Relaxed structures from a DFT study of P on O's site in HfO2 (P21/c); at a 3-fold site of O

They can include metastable forms, forms that only their symmetry keeps from distorting, and reference structures, such as a clean host or a free molecule. Many lattices were held, and may come from another functional. Learned potentials proposed many of the starting structures, and made any amorphous part.

A supercell with the defect (32 Hf, 63 O and 1 P atoms, charge -1), relaxed in r2SCAN:
96
Lattice="1.7293 0 -10.4475 9.3624 0 5.2101 -5.1136 -10.3633 0.0068" pbc="T T T"
P -1.649 -8.191 -8.989
Hf -2.652 -10.34 -8.835
O -0.532 -5.733 -8.756
O 4.299 -0.874 -8.637
O 1.104 -9.027 -7.921
O 1.093 -3.821 -7.917
O 1.616 -6.515 -7.722
O 1.453 -1.402 -7.668
O 3.344 -4.346 -6.997
Hf -0.004 -5.373 -6.766
Hf 5.082 -5.384 -6.767
O -1.95 -9.808 -6.727
Hf 5.038 -0.207 -6.738
Hf -2.874 -8.026 -6.389
Hf 2.22 -8.002 -6.288
Hf 2.196 -2.818 -6.271
Hf 7.27 -2.791 -6.335
O -1.162 -6.931 -6.084
O 3.947 -6.949 -6.061
O 3.973 -1.834 -6.058
O 5.683 -9.173 -5.367
O 0.603 -9.097 -5.329
O 0.62 -3.932 -5.317
O 5.723 -3.893 -5.343
O 6.172 -6.32 -5.202
O 1.13 -6.436 -5.13
O 1.103 -1.254 -5.086
O 6.215 -1.221 -5.133
O -2.213 -8.56 -4.371
O 2.937 -8.627 -4.392
O 2.919 -3.435 -4.367
O 7.956 -3.368 -4.394
Hf -0.462 -7.545 -4.151
Hf 4.745 -7.589 -4.149
Hf -0.456 -2.386 -4.128
Hf 4.673 -2.383 -4.137
Hf 9.713 -2.415 -4.144
Hf -3.35 -10.118 -3.701
Hf 1.759 -10.139 -3.7
Hf 1.776 -4.994 -3.695
Hf 6.909 -4.981 -3.715
O 3.496 -6.058 -3.452
O -1.61 -5.996 -3.45
O 8.593 -0.851 -3.439
O 3.5 -0.826 -3.447
O 5.155 -9.09 -2.677
O 0.176 -9.017 -2.722
O 0.185 -3.85 -2.712
O 5.317 -3.848 -2.729
O 0.681 -6.522 -2.528
O 5.757 -6.478 -2.508
O 0.69 -1.345 -2.499
O 5.79 -1.34 -2.51
O 2.44 -9.551 -1.759
O 7.596 -4.356 -1.776
O 2.485 -4.346 -1.788
O -2.634 -9.512 -1.746
Hf -0.894 -5.39 -1.532
Hf 4.228 -5.41 -1.534
Hf 4.222 -0.202 -1.536
Hf 9.305 -0.21 -1.487
Hf 1.335 -7.978 -1.101
Hf 1.32 -2.818 -1.095
Hf 6.427 -2.816 -1.094
O -1.987 -6.965 -0.839
O 3.075 -6.946 -0.842
O 8.159 -1.772 -0.823
O 3.052 -1.733 -0.83
O -0.24 -9.082 -0.095
O 4.858 -9.102 -0.095
O -0.269 -3.92 -0.102
O 4.856 -3.919 -0.116
O 0.349 -6.365 0.054
O 5.373 -6.43 0.084
O 0.212 -1.322 0.107
O 5.353 -1.237 0.095
O 2.052 -8.602 0.83
O 2.062 -3.43 0.813
O 7.155 -3.434 0.827
Hf 3.816 -7.559 1.074
Hf -1.135 -7.489 1.117
Hf 3.791 -2.354 1.078
Hf 0.903 -10.143 1.533
Hf 5.996 -4.972 1.509
Hf 0.912 -4.934 1.525
O 2.645 -6.014 1.767
O 7.743 -0.855 1.763
O 4.431 -9.031 2.494
O 4.427 -3.836 2.486
O 4.946 -6.515 2.7
O 4.908 -1.332 2.696
O 1.637 -9.537 3.435
O 6.715 -4.344 3.447
Hf 8.478 -0.236 3.679
Hf 5.588 -7.954 4.143
O 7.287 -1.753 4.382

A supercell with the defect (32 Hf, 63 O and 1 P atoms, charge -1), relaxed in HSE06:
96
Lattice="1.7293 0 -10.4475 9.3624 0 5.2101 -5.1136 -10.3633 0.0068" pbc="T T T"
P -1.659 -8.19 -8.996
Hf -2.645 -10.348 -8.828
O -0.543 -5.747 -8.737
O 4.294 -0.89 -8.622
O 1.112 -9.025 -7.928
O 1.102 -3.824 -7.925
O 1.608 -6.513 -7.717
O 1.446 -1.401 -7.661
O 3.356 -4.328 -7.014
Hf -0.008 -5.373 -6.767
Hf 5.079 -5.384 -6.767
O -1.939 -9.8 -6.743
Hf 5.038 -0.213 -6.735
Hf -2.866 -8.031 -6.394
Hf 2.225 -8.001 -6.286
Hf 2.199 -2.821 -6.271
Hf 7.276 -2.794 -6.335
O -1.167 -6.923 -6.075
O 3.937 -6.935 -6.045
O 3.96 -1.818 -6.039
O 5.692 -9.169 -5.379
O 5.731 -3.886 -5.352
O 0.614 -9.097 -5.335
O 0.63 -3.93 -5.325
O 6.16 -6.315 -5.196
O 1.121 -6.437 -5.123
O 1.092 -1.253 -5.078
O 6.205 -1.223 -5.123
O -2.203 -8.574 -4.386
O 2.947 -8.644 -4.409
O 2.929 -3.453 -4.384
O 7.969 -3.389 -4.412
Hf 4.748 -7.593 -4.15
Hf -0.465 -7.546 -4.153
Hf -0.461 -2.384 -4.127
Hf 4.668 -2.383 -4.137
Hf 9.708 -2.415 -4.144
Hf -3.347 -10.116 -3.701
Hf 1.764 -10.139 -3.698
Hf 1.781 -4.996 -3.694
Hf 6.91 -4.979 -3.714
O 3.488 -6.074 -3.435
O -1.618 -6.011 -3.439
O 8.58 -0.871 -3.42
O 3.488 -0.841 -3.429
O 5.163 -9.1 -2.683
O 0.185 -9.02 -2.728
O 0.196 -3.853 -2.72
O 5.329 -3.85 -2.737
O 0.673 -6.521 -2.522
O 5.749 -6.482 -2.502
O 0.677 -1.344 -2.489
O 5.778 -1.339 -2.501
O -2.627 -9.496 -1.757
O 2.45 -9.535 -1.775
O 2.495 -4.33 -1.803
O 7.604 -4.34 -1.788
Hf -0.896 -5.391 -1.535
Hf 4.224 -5.413 -1.535
Hf 4.216 -0.203 -1.535
Hf 9.302 -0.209 -1.488
Hf 1.337 -7.978 -1.1
Hf 1.322 -2.819 -1.095
Hf 6.431 -2.816 -1.093
O -1.994 -6.95 -0.825
O 3.065 -6.931 -0.827
O 8.147 -1.753 -0.803
O 3.041 -1.718 -0.813
O -0.233 -9.077 -0.1
O 4.869 -9.099 -0.103
O -0.259 -3.919 -0.11
O 4.866 -3.915 -0.125
O 0.34 -6.367 0.061
O 5.359 -6.427 0.092
O 0.201 -1.323 0.118
O 5.341 -1.236 0.103
O 2.061 -8.618 0.812
O 2.072 -3.444 0.797
O 7.164 -3.449 0.812
Hf 3.813 -7.559 1.072
Hf -1.138 -7.486 1.122
Hf 3.789 -2.356 1.077
Hf 0.906 -10.141 1.534
Hf 6.001 -4.971 1.508
Hf 0.917 -4.934 1.524
O 2.636 -6.029 1.783
O 7.731 -0.871 1.781
O 4.441 -9.033 2.483
O 4.438 -3.839 2.478
O 4.937 -6.513 2.707
O 4.898 -1.333 2.705
O 1.645 -9.521 3.418
O 6.726 -4.329 3.43
Hf 8.472 -0.234 3.68
Hf 5.592 -7.95 4.141
O 7.276 -1.736 4.4

A supercell with the defect (32 Hf, 63 O and 1 P atoms, charge -1), relaxed in PBEsol:
96
Lattice="1.7293 0 -10.4475 9.3624 0 5.2101 -5.1136 -10.3633 0.0068" pbc="T T T"
P -1.674 -8.158 -8.967
Hf -2.655 -10.332 -8.837
O -0.524 -5.728 -8.753
O 4.3 -0.861 -8.646
O 1.096 -9.026 -7.92
O 1.094 -3.815 -7.914
O 1.618 -6.516 -7.721
O 1.456 -1.399 -7.671
O 3.344 -4.346 -6.999
Hf 0.001 -5.376 -6.764
Hf 5.081 -5.386 -6.771
O -1.946 -9.808 -6.739
Hf 5.042 -0.21 -6.739
Hf -2.873 -8.029 -6.39
Hf 2.221 -8.005 -6.287
Hf 2.196 -2.82 -6.27
Hf 7.267 -2.798 -6.335
O 3.949 -6.951 -6.059
O -1.162 -6.928 -6.081
O 3.972 -1.832 -6.058
O 5.694 -9.179 -5.365
O 0.607 -9.098 -5.327
O 0.623 -3.933 -5.314
O 5.724 -3.895 -5.34
O 6.174 -6.317 -5.209
O 1.133 -6.436 -5.13
O 1.104 -1.253 -5.087
O 6.216 -1.221 -5.134
O -2.206 -8.566 -4.379
O 2.946 -8.631 -4.395
O 2.924 -3.436 -4.369
O 7.959 -3.372 -4.398
Hf -0.458 -7.541 -4.151
Hf 4.758 -7.586 -4.147
Hf -0.454 -2.383 -4.127
Hf 4.678 -2.379 -4.136
Hf 9.715 -2.409 -4.143
Hf -3.351 -10.113 -3.7
Hf 1.76 -10.133 -3.7
Hf 1.777 -4.991 -3.694
Hf 6.911 -4.981 -3.715
O 3.498 -6.06 -3.448
O -1.616 -6.002 -3.445
O 8.592 -0.852 -3.435
O 3.497 -0.829 -3.443
O 5.151 -9.089 -2.674
O 0.177 -9.017 -2.72
O 0.184 -3.853 -2.71
O 5.321 -3.848 -2.727
O 0.68 -6.523 -2.527
O 5.757 -6.476 -2.506
O 0.689 -1.347 -2.502
O 5.791 -1.341 -2.511
O 2.442 -9.552 -1.76
O 7.6 -4.356 -1.778
O 2.486 -4.346 -1.789
O -2.632 -9.51 -1.747
Hf -0.894 -5.398 -1.531
Hf 4.228 -5.415 -1.531
Hf 4.223 -0.208 -1.536
Hf 9.309 -0.214 -1.485
Hf 1.33 -7.984 -1.1
Hf 1.316 -2.824 -1.095
Hf 6.425 -2.822 -1.095
O -1.994 -6.969 -0.83
O 3.07 -6.946 -0.839
O 8.157 -1.772 -0.82
O 3.048 -1.734 -0.83
O -0.244 -9.083 -0.092
O 4.859 -9.102 -0.093
O -0.269 -3.922 -0.1
O 4.856 -3.919 -0.114
O 0.344 -6.367 0.054
O 5.371 -6.43 0.084
O 0.21 -1.322 0.103
O 5.353 -1.237 0.092
O 2.052 -8.604 0.827
O 2.062 -3.429 0.813
O 7.159 -3.439 0.823
Hf 3.817 -7.556 1.075
Hf -1.141 -7.489 1.119
Hf 3.791 -2.348 1.077
Hf 0.899 -10.139 1.532
Hf 5.994 -4.967 1.509
Hf 0.905 -4.931 1.524
O 2.64 -6.014 1.766
O 7.738 -0.858 1.765
O 4.43 -9.031 2.497
O 4.426 -3.836 2.486
O 4.944 -6.519 2.699
O 4.904 -1.333 2.695
O 1.638 -9.538 3.431
O 6.716 -4.345 3.444
Hf 8.478 -0.243 3.678
Hf 5.581 -7.957 4.143
O 7.283 -1.753 4.384

A supercell with the defect (32 Hf, 63 O and 1 P atoms, charge -1), relaxed in RPBE:
96
Lattice="1.7293 0 -10.4475 9.3624 0 5.2101 -5.1136 -10.3633 0.0068" pbc="T T T"
P -1.678 -8.137 -8.944
Hf -2.647 -10.321 -8.846
O -0.493 -5.695 -8.797
O 4.327 -0.809 -8.688
O 1.082 -9.028 -7.913
O 1.083 -3.807 -7.901
O 1.629 -6.525 -7.731
O 1.473 -1.397 -7.685
O 3.313 -4.391 -6.956
Hf 0.007 -5.376 -6.766
Hf 5.08 -5.383 -6.773
O -1.965 -9.826 -6.698
Hf 5.038 -0.193 -6.746
Hf -2.877 -8.019 -6.386
Hf 2.221 -8.003 -6.287
Hf 2.198 -2.81 -6.269
Hf 7.262 -2.792 -6.331
O -1.144 -6.95 -6.098
O 3.977 -6.992 -6.1
O 4.003 -1.869 -6.107
O 5.686 -9.184 -5.35
O 0.591 -9.097 -5.319
O 0.609 -3.94 -5.306
O 5.712 -3.906 -5.331
O 6.187 -6.32 -5.219
O 1.148 -6.433 -5.139
O 1.117 -1.253 -5.097
O 6.228 -1.212 -5.147
O 2.922 -8.593 -4.36
O 7.925 -3.327 -4.351
O -2.231 -8.532 -4.339
O 2.899 -3.394 -4.332
Hf 4.753 -7.584 -4.145
Hf -0.459 -7.543 -4.148
Hf -0.454 -2.391 -4.131
Hf 4.683 -2.385 -4.14
Hf 9.714 -2.414 -4.144
Hf -3.35 -10.12 -3.699
Hf 1.758 -10.137 -3.7
Hf 1.773 -4.991 -3.695
Hf 6.921 -4.997 -3.714
O -1.594 -5.967 -3.472
O 3.516 -6.022 -3.488
O 3.523 -0.797 -3.481
O 8.619 -0.813 -3.474
O 5.141 -9.074 -2.665
O 0.164 -9.014 -2.711
O 0.164 -3.847 -2.7
O 5.306 -3.846 -2.719
O 0.693 -6.526 -2.535
O 5.757 -6.469 -2.508
O 0.706 -1.35 -2.513
O 5.809 -1.346 -2.523
O 2.457 -4.379 -1.754
O 2.417 -9.59 -1.722
O -2.656 -9.549 -1.707
O 7.581 -4.399 -1.748
Hf -0.897 -5.392 -1.527
Hf 4.225 -5.405 -1.53
Hf 4.226 -0.206 -1.539
Hf 9.31 -0.212 -1.487
Hf 1.332 -7.98 -1.099
Hf 1.314 -2.818 -1.094
Hf 6.426 -2.822 -1.098
O -1.976 -7.004 -0.861
O 3.095 -6.982 -0.874
O 3.074 -1.771 -0.865
O 8.186 -1.815 -0.863
O -0.257 -9.094 -0.086
O 4.843 -9.108 -0.082
O -0.282 -3.924 -0.09
O 4.84 -3.923 -0.105
O 0.356 -6.366 0.047
O 5.386 -6.429 0.076
O 0.225 -1.315 0.092
O 5.371 -1.238 0.081
O 2.025 -8.566 0.867
O 2.036 -3.39 0.854
O 7.133 -3.404 0.858
Hf 3.817 -7.561 1.077
Hf -1.145 -7.501 1.11
Hf 3.792 -2.351 1.076
Hf 0.898 -10.147 1.532
Hf 5.991 -4.974 1.512
Hf 0.901 -4.936 1.526
O 2.665 -5.975 1.728
O 7.768 -0.82 1.724
O 4.416 -9.029 2.511
O 4.411 -3.832 2.495
O 4.959 -6.527 2.692
O 4.919 -1.336 2.685
O 1.612 -9.579 3.469
O 6.688 -4.381 3.486
Hf 8.481 -0.241 3.675
Hf 5.58 -7.96 4.153
O 7.307 -1.794 4.346
